Relaxed structures: Mo(110) on NbC(110) (rock salt structure)

The metal film is strained to fit the substrate, and the learned potential PET-MAD placed it. DFT then relaxed the substrate's upper half and the film's two nearest planes, with the rest of the film rigid.

The substrate's slab alone (18 C and 18 Nb atoms), relaxed in r2SCAN+rVV10:
36
Lattice="3.1645 4.4753 0 -6.3291 4.4753 0 0 0 27.6618" pbc="T T F"
C -4.747 4.476 5.5
C -1.582 4.476 5.5
C 1.582 4.476 5.5
Nb -1.582 2.238 5.678
Nb 1.582 2.238 5.678
Nb -1.582 6.713 5.678
Nb 0 0 6.98
C -3.164 2.238 7.043
C 0 2.238 7.043
Nb -3.165 4.476 6.98
Nb 0 4.476 6.98
C -3.164 6.713 7.043
Nb -1.582 2.238 8.652
Nb 1.582 2.238 8.652
C -4.747 4.475 8.652
C -1.582 4.475 8.652
C 1.582 4.475 8.652
Nb -1.582 6.713 8.652
C -3.165 2.238 10.225
C 0 2.238 10.225
C -3.164 6.713 10.225
Nb 0 0 10.257
Nb -3.165 4.476 10.257
Nb 0 4.476 10.257
Nb -1.583 2.238 11.911
Nb 1.582 2.238 11.911
C -4.747 4.475 11.853
C -1.582 4.475 11.853
C 1.582 4.475 11.853
Nb -1.582 6.713 11.911
Nb 0 0 13.218
Nb -3.165 4.475 13.218
Nb 0 4.475 13.218
C -3.165 2.238 13.39
C 0 2.238 13.39
C -3.165 6.713 13.39

The strained film alone (24 Mo atoms), relaxed in r2SCAN+rVV10:
24
Lattice="3.1645 4.4753 0 -6.3291 4.4753 0 0 0 27.6618" pbc="T T F"
Mo 0.888 1.803 15.599
Mo -1.749 2.548 15.599
Mo -4.386 3.294 15.599
Mo 2.47 4.04 15.599
Mo -0.167 4.786 15.599
Mo -2.804 5.532 15.599
Mo -1.223 1.065 17.711
Mo 0.359 3.302 17.711
Mo -2.278 4.048 17.711
Mo -4.915 4.794 17.711
Mo -0.696 6.286 17.711
Mo -3.333 7.032 17.711
Mo 0.887 1.811 19.927
Mo -1.75 2.557 19.927
Mo -4.387 3.303 19.927
Mo 2.469 4.049 19.927
Mo -0.168 4.794 19.927
Mo -2.805 5.54 19.927
Mo -1.223 1.065 22.15
Mo 0.359 3.303 22.15
Mo -2.278 4.049 22.15
Mo -4.915 4.794 22.15
Mo -0.695 6.286 22.15
Mo -3.333 7.032 22.15
